Relaxed structures from a DFT study of Nb5B6 (Cmmm)

They can include metastable forms and reference structures, such as a clean host or a free molecule. Learned potentials proposed many of the starting structures, and made any amorphous part.

A crystal (Nb5B6), relaxed in rev-vdW-DF2:
{"group": "Cmmm", "cell": {"a": 3.151, "b": 22.788, "c": 3.306}, "sites": [["B", "4i", 0, 0.2726, 0], ["B", "4j", 0, 0.0817, 0.5], ["B", "4j", 0, 0.4604, 0.5], ["Nb", "2a", 0, 0, 0], ["Nb", "4i", 0, 0.3856, 0], ["Nb", "4j", 0, 0.1942, 0.5]]}
